Relaxed structures: amorphous Si41Sb15Te44

A learned potential made each cell by melting and quenching, and DFT then relaxed it at 0 K.

A cell of the glass, with its volume free (Sb14Si40Te43), relaxed in r2SCAN+rVV10:
97
Lattice="14.5168 0 0 0 14.5168 0 0 0 14.5168" pbc="T T T"
Te 3.84 5.522 0.093
Te 6.111 9.192 0.09
Te 11.713 14.459 0.115
Te 6.822 12.685 0.411
Si 3.102 1.646 0.501
Si 10.167 3.172 0.684
Te 8.627 5.18 0.86
Te 14.073 3.685 1.336
Si 0.025 11.51 1.336
Si 7.912 0.238 1.398
Si 6.334 1.983 1.595
Sb 3.865 8.832 1.744
Te 14.51 9.006 1.807
Si 2.014 12.455 2.072
Te 10.825 10.605 2.317
Si 4.215 1.759 2.553
Si 7.287 3.917 2.574
Te 11.772 6.554 2.922
Te 11.031 2.67 3.01
Te 12.814 12.398 2.988
Si 3.607 11.082 3.126
Sb 3.138 4.04 3.169
Si 12.439 8.934 3.291
Te 9.108 13.812 3.405
Si 5.492 5.14 3.575
Te 1.265 14.207 3.682
Sb 5.572 7.758 3.785
Te 5.326 12.764 3.976
Si 3.692 0.185 4.187
Si 8.838 3.102 4.179
Sb 9.37 6.979 4.291
Te 1.283 6.546 4.821
Te 2.275 10.34 5.134
Sb 7.673 0.954 5.177
Si 3.411 3.459 5.693
Te 12.558 9.392 5.83
Te 8.686 10.87 5.768
Sb 3.513 7.892 5.854
Te 12.367 4.13 5.979
Te 5.756 4.544 6.052
Sb 9.533 4.703 6.12
Si 10.078 8.773 6.107
Sb 11.932 14.399 6.441
Te 3.607 1.084 6.511
Sb 6.164 9.941 6.625
Te 1.36 4.512 6.742
Te 9.277 0.514 7.44
Si 12.437 2.179 7.631
Te 5.141 12.257 7.866
Te 0.742 12.709 7.89
Te 9.51 7.83 8.438
Te 0.33 1.823 8.473
Si 12.822 13.034 8.518
Si 7.079 8.514 8.655
Te 13.245 6.304 8.751
Te 6.492 1.557 8.853
Te 11.781 10.698 9.004
Te 5.725 6.441 9.189
Te 1.664 8.977 9.223
Te 9.206 4.143 9.365
Si 11.386 2.909 9.594
Sb 8.434 12.283 9.651
Te 3.333 0.358 10.332
Si 4.785 11.483 10.255
Si 1.583 12.993 10.273
Si 12.927 4.468 10.475
Si 7.294 14.485 10.545
Sb 13.678 8.417 10.61
Si 0.325 3.09 10.657
Te 2.599 4.294 10.678
Si 2.536 10.869 10.664
Si 12.487 13.765 10.733
Te 6.625 9.846 10.868
Si 11.143 1.153 11.148
Sb 4.342 7.756 11.238
Si 11.527 11.731 11.35
Si 5.267 13.532 11.309
Si 0.018 13.715 11.907
Si 8.918 1.064 11.99
Te 8.627 3.617 12.016
Te 10.737 7.264 12.31
Te 9.272 11.952 12.323
Si 0.181 1.525 12.456
Si 12.373 5.467 12.527
Si 12.441 1.734 12.998
Si 1.945 4.812 13.037
Te 0.106 6.649 13.121
Te 12.597 10.333 13.146
Te 2.214 10.393 13.136
Sb 6.047 6.67 13.231
Si 0.047 11.839 13.476
Sb 5.334 2.097 13.65
Si 5.208 13.977 13.574
Si 1.235 2.817 14.149
Si 12.169 3.741 14.124
Si 9.45 1.075 14.332
Te 2.707 13.711 14.377

A cell of the glass, with its volume free (Sb16Si42Te45), relaxed in r2SCAN+rVV10:
103
Lattice="14.7746 0 0 0 14.7746 0 0 0 14.7746" pbc="T T T"
Si 13.886 5.22 0.064
Sb 9.566 1.628 0.178
Si 5.581 14.684 0.173
Si 11.452 14.595 0.27
Te 1.059 8.649 0.57
Si 13.411 2.994 0.764
Te 11.508 10.618 0.811
Te 3.276 13.95 0.907
Te 7.815 4.566 1.272
Si 7.531 11.505 1.396
Si 0.574 1.972 1.581
Si 0.466 6.411 1.566
Si 11.24 2.905 1.808
Si 2.519 5.257 1.782
Si 10.951 6.866 1.924
Te 7.377 13.987 1.899
Si 9.003 8.204 2.053
Si 9.454 10.481 2.252
Si 10.032 4.807 2.513
Si 12.24 14.211 2.512
Te 0.032 14.438 2.52
Te 5.751 10.172 2.586
Te 4.829 2.272 2.992
Si 1.464 3.545 3.035
Sb 4.55 6.485 2.958
Si 6.148 4.415 3.218
Si 14.427 6.537 3.743
Te 11.201 1.349 3.799
Te 12.326 7.935 3.771
Te 2.612 9.405 3.926
Te 14.265 11.198 3.917
Si 12.096 12.521 4.208
Sb 14.069 4.043 4.406
Te 8.137 7.526 4.368
Si 3.111 3.29 4.562
Te 9.945 11.252 4.572
Si 9.271 5.211 4.673
Te 3.649 13.393 4.724
Si 1.393 7.47 5.031
Sb 5.985 11.653 5
Si 7.311 4.141 5.279
Sb 3.446 5.76 5.499
Te 7.814 1.654 5.692
Te 0.413 0.361 6.001
Si 2.543 1.803 6.199
Te 11.158 4.588 6.179
Si 0.325 10.994 6.3
Sb 4.125 9.815 6.371
Te 12.072 13.585 6.524
Si 2.524 11.935 6.63
Si 4.129 0.254 6.75
Te 0.408 8.552 7.107
Te 14.733 4.368 7.194
Sb 6.257 5.607 7.256
Si 6.151 1.23 7.55
Si 13.229 11.592 7.623
Te 7.805 12.677 7.61
Te 11.666 9.589 7.826
Si 1.695 2.728 8.107
Te 8.675 6.987 8.128
Si 2.916 13.67 8.223
Si 9.938 4.885 8.372
Si 6.278 3.328 8.636
Te 9.959 1.239 8.834
Sb 0.736 0.334 8.876
Te 2.837 6.421 9.052
Te 6.871 9.919 9.138
Si 6.642 14.27 9.121
Si 8.533 3.319 9.405
Si 4.642 13.232 9.722
Si 2.698 4.039 9.773
Sb 10.631 11.373 9.785
Te 11.902 5.037 9.94
Sb 12.198 2.238 10.076
Te 13.387 12.283 10.052
Sb 2.789 10.034 10.179
Si 5.133 11.089 10.503
Te 4.907 3.287 10.77
Te 6.399 7.758 11.051
Te 14.352 7.652 11.25
Te 0.776 3.548 11.407
Te 7.798 14.518 11.406
Sb 3.672 7.649 11.53
Te 8.409 4.124 11.715
Te 10.61 9.344 11.715
Te 3.729 14.341 11.768
Sb 1.848 11.353 12.565
Te 11.156 2.777 12.784
Si 5.816 11.303 12.769
Te 11.069 13.26 12.891
Si 5.882 13.651 12.875
Sb 0.928 5.843 12.98
Te 0.039 14.745 12.955
Sb 14.261 9.65 13.222
Si 10.043 11.025 13.535
Si 12.937 1.289 13.983
Si 7.737 10.611 14.018
Te 3.956 10.2 14.113
Te 5.699 2.317 14.247
Sb 2.139 1.426 14.283
Te 3.438 4.649 14.288
Te 11.865 6.68 14.332
Te 7.754 8.076 14.571

A cell of the glass, with its volume free (Sb14Si40Te43), relaxed in r2SCAN+rVV10:
97
Lattice="14.3747 0 0 0 14.3747 0 0 0 14.3747" pbc="T T T"
Si 9.179 2.674 0.363
Sb 0.255 4.836 0.409
Te 0.345 7.705 0.373
Te 0.755 1.534 0.487
Te 4.593 7.716 0.526
Si 8.255 13.763 0.527
Te 10.658 5.891 0.978
Si 5.388 10.108 1.023
Si 12.802 2.401 1.226
Te 5.039 2.768 1.328
Sb 7.363 4.431 1.261
Si 6.031 13.463 1.319
Si 7.625 9.957 1.667
Te 11.836 0.123 1.858
Si 9.459 0.881 1.869
Te 2.179 12.389 2.015
Si 4.605 11.824 2.339
Si 11.851 9.185 2.398
Te 2.072 5.067 2.624
Si 13.57 7.612 2.574
Si 5.878 0.925 2.792
Si 12.218 5.786 2.996
Te 8.442 11.927 3.016
Te 7.87 7.967 3.197
Si 12.884 3.581 3.26
Te 12.763 11.295 3.366
Si 7.997 1.513 3.606
Te 7.943 4.012 3.993
Si 10.203 8.615 3.967
Si 0.667 3.695 4.149
Te 1.377 1.228 4.394
Te 0.393 8.496 4.598
Sb 4.477 6.168 4.816
Te 5.042 11.681 4.823
Te 11.273 2.714 5.029
Sb 4.753 0.494 5.148
Te 11.018 6.509 5.107
Sb 10.534 10.853 5.363
Sb 2.264 11.344 5.406
Si 2.153 6.919 5.514
Sb 12.496 0.287 5.662
Sb 4.609 3.487 5.804
Te 7.617 0.21 5.855
Te 0.666 4.822 6.524
Te 3.235 8.895 6.827
Te 7.931 10.147 6.863
Si 1.418 1.108 6.978
Te 7.144 7.338 6.962
Te 10.37 13.643 7.145
Si 2.509 3.159 7.374
Si 11.723 10.02 7.737
Te 2.393 13.2 7.659
Sb 6.468 4.201 7.918
Si 7.582 1.787 7.985
Te 13.588 1.397 8.068
Te 13.401 8.235 8.408
Te 10.437 5.334 8.504
Si 9.621 9.429 8.633
Si 8.827 7.221 8.872
Te 3.801 6.111 9.102
Te 9.814 1.553 9.199
Te 5.78 0.587 9.34
Te 12.517 11.942 9.29
Si 2.934 3.725 9.584
Sb 2.055 10.355 9.643
Te 4.876 10.844 9.585
Si 5.134 2.979 9.873
Si 9.909 3.871 10.503
Si 9.271 10.428 10.695
Te 13.699 4.953 10.82
Sb 2.359 0.281 10.922
Si 7.629 7.05 10.901
Si 5.403 6.224 11.123
Te 12.43 8.187 11.109
Si 11.558 10.577 11.172
Te 8.494 12.756 11.203
Si 1.395 3.636 11.421
Te 1.985 8.277 11.643
Te 1.041 12.292 11.686
Te 12.533 1.059 11.812
Si 5.555 9.962 11.834
Si 11.851 3.503 11.858
Si 7.782 9.153 11.988
Sb 5.656 3.898 12.226
Si 0.625 1.566 12.261
Te 9.013 5.508 12.293
Si 4.412 7.979 12.351
Te 8.073 1.241 13.009
Te 2.874 4.568 13.242
Si 4.625 11.276 13.497
Te 11.851 11.778 13.461
Si 9.206 12.063 13.539
Te 4.758 13.799 13.473
Sb 2.058 10.696 13.91
Si 8.781 9.775 14.041
Si 11.307 3.622 14.194
Sb 11.267 8.872 14.199

A cell of the glass, with its volume free (Sb16Si42Te45), relaxed in r2SCAN+rVV10:
103
Lattice="15.0182 0 0 0 15.0182 0 0 0 15.0182" pbc="T T T"
Si 7.813 8.662 0.066
Te 3.721 10.364 0.065
Si 0.193 4.39 0.226
Te 10.024 7.472 0.21
Te 5.566 1.161 0.679
Si 11.88 1.329 0.679
Te 6.548 5.111 0.722
Te 1.963 14.7 0.936
Te 2.553 3.739 0.979
Te 9.834 0.018 1.396
Si 4.926 6.939 1.412
Sb 1.231 10.262 1.466
Te 6.701 12.407 1.564
Sb 13.066 4.46 1.798
Si 1.072 7.646 1.885
Si 6.597 8.444 2.113
Te 13.593 1.707 2.443
Si 5.529 10.414 2.665
Si 3.077 6.823 2.835
Te 9.069 3.661 3.024
Te 14.153 7.326 3.382
Si 9.399 1.223 3.576
Sb 5.042 14.63 3.695
Te 10.083 11.267 3.794
Si 7.952 12.57 3.818
Te 5.136 3.571 3.873
Te 3.392 9.159 3.96
Si 3.159 5.034 4.423
Sb 7.166 7.262 4.444
Si 7.626 14.848 4.4
Te 1.002 3.669 4.544
Te 0.885 14.567 4.524
Te 9.97 7.142 4.622
Si 6.287 11.184 4.752
Sb 11.73 13.307 4.764
Si 4.364 1.608 5.22
Si 9.97 4.695 5.165
Sb 11.357 1.27 5.385
Te 14.672 10.841 5.498
Si 2.027 1.565 5.591
Te 12.332 4.128 5.551
Sb 1.382 7.957 5.672
Te 4.558 12.715 5.769
Te 6.927 9.366 6.342
Te 3.605 6.195 6.546
Si 7.617 0.265 6.702
Sb 0.982 13.262 7.02
Si 9.434 1.705 7.154
Te 8.575 4.1 7.195
Si 11.654 12.92 7.31
Te 5.513 1.442 7.445
Te 13.906 7.195 7.617
Si 13.77 9.779 7.561
Te 11.198 10.335 7.761
Te 1.684 1.121 8.006
Te 7.748 13.142 8.048
Te 2.41 9.214 8.096
Te 13.63 14.108 8.31
Si 10.067 13.694 8.882
Te 14.463 3.86 9.233
Si 0.967 7.412 9.173
Te 10.296 1.131 9.464
Sb 2.034 4.99 9.523
Sb 9.322 7.568 9.789
Sb 14.439 10.836 9.857
Te 5.134 6.686 10.159
Te 7.713 9.942 10.228
Si 11.874 10.586 10.318
Te 4.32 1.593 10.586
Te 3.978 12.824 10.583
Si 14.95 8.514 10.91
Sb 3.423 10.106 10.879
Te 10.656 12.665 11.123
Si 5.731 8.895 11.332
Si 11.173 8.572 11.385
Sb 6.682 0.367 11.539
Sb 12.969 4.657 11.495
Te 8.866 5.475 11.662
Si 13.163 7.289 11.831
Te 0.614 1.513 12.209
Si 2.059 5.138 12.19
Si 6.459 5.932 12.21
Si 1.468 9.207 12.5
Te 0.802 12.719 12.682
Si 3.136 1.665 12.776
Si 0.067 4.041 12.947
Sb 5.375 13.249 12.984
Si 2.261 7.187 13.335
Si 6.264 7.943 13.399
Si 5.752 4.145 13.527
Si 3.428 3.803 13.575
Si 10.628 9.296 13.568
Sb 7.383 2.096 13.758
Te 12.602 10.952 13.788
Si 0.176 10.552 14.006
Si 0.224 14.708 14.09
Te 8.717 10.881 14.197
Te 12.769 14.514 14.214
Si 3.846 14.989 14.24
Te 13.373 7.457 14.388
Si 4.194 7.902 14.464
Te 11.358 3.524 14.631
Si 0.655 6.607 14.908

A cell of the glass, with its volume free (Sb14Si40Te43), relaxed in r2SCAN+rVV10:
97
Lattice="14.5021 0 0 0 14.5021 0 0 0 14.5021" pbc="T T T"
Sb 4.421 9.941 0.299
Te 9.627 3.274 0.494
Sb 0.989 13.833 0.564
Te 7.175 10.483 0.801
Si 12.049 3.994 0.899
Te 3.29 7.138 1.042
Te 0.545 11.011 1.01
Te 3.751 13.429 1.11
Te 10.645 10.283 1.49
Te 3.683 2.878 1.603
Si 8.598 6.871 2.448
Si 12.994 10.296 2.482
Sb 0.562 2.818 2.613
Te 10.415 14.193 2.559
Te 13.766 8.004 2.708
Si 7.709 9.048 2.82
Te 6.777 5.099 2.904
Si 4.795 6.588 3.033
Te 0.553 14.497 3.299
Te 12.497 3.928 3.36
Sb 6.592 1.676 3.686
Te 4.033 10.497 3.75
Te 6.634 13.314 3.695
Si 9.485 10.36 3.806
Si 5.652 8.587 3.857
Si 9.052 12.727 4.041
Te 3.054 5.299 4.35
Te 10.051 6.658 4.547
Si 12.911 11.483 4.504
Sb 1.811 8.868 4.783
Sb 12.356 14.078 4.808
Te 8.984 2.576 4.928
Si 11.266 10.052 5.397
Te 0.602 11.25 5.756
Te 14.103 6.597 5.971
Si 6.415 8.085 5.982
Te 5.037 1.449 6.065
Te 0.179 2.349 6.224
Si 8.138 6.479 6.24
Te 7.274 10.438 6.408
Te 9.787 13.405 6.486
Si 7.89 4.104 6.64
Si 4.085 5.305 6.658
Si 12.352 8.376 6.657
Si 2.887 9.037 7.232
Si 5.649 3.585 7.283
Si 4.64 7.475 7.329
Si 10.571 11.117 7.369
Te 13.836 14.288 7.443
Sb 11.835 4.653 7.591
Te 3.835 11.356 7.901
Si 2.4 4.88 8.217
Si 11.097 7.09 8.19
Si 1.526 2.719 8.284
Si 8.825 7.439 8.296
Si 8.802 9.824 8.33
Si 0.545 6.323 8.39
Si 13.52 9.502 8.368
Te 9.426 3.45 8.629
Te 2.902 0.597 8.652
Si 1.151 8.573 8.769
Te 12.583 11.836 8.833
Te 7.706 0.014 9.631
Si 5.135 7.137 9.568
Si 5.415 3.466 9.719
Si 3.877 5.207 10.006
Si 5.232 10.844 9.992
Sb 13.291 5.213 10.054
Si 7.414 6.808 10.126
Te 12.057 8.33 10.209
Te 0.116 2.762 10.348
Si 4.32 1.504 10.538
Sb 7.836 10.902 10.505
Si 4.279 8.898 10.819
Si 1.934 9.154 10.895
Sb 7.607 4.298 10.997
Te 12.053 0.211 11.167
Si 5.881 14.473 11.32
Te 1.193 11.59 11.368
Sb 9.467 1.1 11.727
Te 4.706 12.352 11.971
Sb 7.917 8.449 12.108
Te 2.586 5.341 12.162
Te 2.598 1.465 12.423
Te 0.68 8.032 12.808
Si 5.38 8.487 12.788
Te 11.868 10.788 12.763
Si 14.291 10.389 13.074
Si 4.568 6.391 13.388
Te 6.525 1 13.557
Te 6.19 4.567 13.647
Sb 12.08 13.454 13.687
Te 9.286 13.758 13.882
Te 12.087 6.195 14.201
Si 4.11 1.151 14.418
Te 14.031 2.706 14.442
Sb 9.26 6.037 14.451

A cell of the glass, with its volume free (Sb16Si42Te45), relaxed in r2SCAN+rVV10:
103
Lattice="14.8118 0 0 0 14.8118 0 0 0 14.8118" pbc="T T T"
Te 14.529 3.376 0.12
Te 4.267 14.667 0.219
Te 6.95 2.512 0.348
Si 8.613 6.245 0.273
Te 6.904 11.867 0.431
Te 0.026 13.004 0.369
Sb 10.49 13.375 0.386
Si 4.226 12.168 0.493
Si 14.145 7.173 0.655
Sb 0.629 9.38 0.921
Si 11.88 7.305 1.03
Te 4.012 7.219 1.09
Si 7.99 8.201 1.416
Si 11.55 9.541 1.734
Si 0.09 5.292 1.806
Si 5.891 0.836 1.915
Sb 2.709 2.791 1.885
Te 9.171 4.596 2.253
Si 6.092 7.441 2.632
Te 3.129 11.662 2.764
Si 11.327 5.985 2.907
Si 9.656 8.952 2.885
Sb 2.468 5.448 3.006
Si 6.989 11.949 3.011
Sb 13.973 12.815 3.045
Sb 13.696 9.959 3.149
Te 11.223 13.454 3.105
Si 4.682 2.134 3.41
Te 12.61 2.296 3.404
Te 7.53 14.371 3.435
Si 13.263 4.761 3.462
Si 7.241 5.693 3.795
Si 5.132 11.004 4.077
Sb 1.235 1.681 4.228
Te 8.857 10.802 4.428
Si 10.453 7.437 4.497
Si 5.471 8.75 4.498
Te 1.312 8.469 4.663
Te 5.896 3.839 4.891
Te 3.687 0.601 5.127
Te 9.239 2.457 5.673
Si 13.997 5.182 5.661
Si 11.728 2.184 5.806
Te 1.502 4.148 5.775
Si 7.368 9.006 5.837
Sb 3.699 7.372 5.884
Sb 8.501 6.599 5.999
Si 14.309 7.46 6.199
Te 11.996 8.598 6.16
Te 5.215 12.083 6.353
Te 11.365 14.615 6.654
Te 12.32 4.206 7.252
Te 13.337 12.633 7.406
Si 7.041 10.664 7.505
Te 0.315 1.41 7.682
Te 6.88 0.172 7.824
Te 9.388 11.529 7.892
Si 8.781 1.749 8.115
Te 4.086 3.192 8.153
Te 0.745 10.513 8.206
Si 0.112 8.132 8.373
Si 3.812 8.156 8.379
Te 5.904 6.821 9.016
Si 2.4 1.61 9.089
Si 14.131 14.346 9.101
Te 7.896 3.835 9.229
Te 1.96 6.615 9.166
Te 3.399 14.126 9.325
Te 12.821 7.412 9.561
Si 9.921 0.39 9.746
Si 6.329 10.412 9.726
Te 3.816 10.25 9.793
Sb 5.903 1.953 9.997
Si 9.016 12.965 9.955
Te 9.4 7.583 10.283
Te 12.31 0.557 10.594
Te 14.699 3.879 10.649
Si 7.037 8.416 10.674
Sb 1.155 13.324 10.793
Te 6.766 12.496 11.082
Si 1.894 2.483 11.226
Te 10.644 12.097 11.739
Te 3.982 3.868 11.772
Te 14.284 10.513 11.801
Si 13.05 8.287 11.911
Te 8.679 1.011 11.965
Sb 11.233 4.474 12.364
Si 10.683 8.207 12.404
Te 1.238 0.602 12.733
Si 13.783 4.668 12.87
Sb 5.842 8.275 13.005
Te 2.062 7.225 13.077
Sb 7.015 5.584 13.153
Si 14.453 6.864 13.201
Si 9.869 10.203 13.256
Te 3.391 11.111 13.331
Sb 10.29 2.26 13.961
Si 10.655 6.483 13.999
Si 7.752 9.581 14.32
Si 13.824 10.822 14.273
Te 12.422 0.423 14.373
Sb 4.749 4.354 14.542
Si 11.499 10.992 14.762
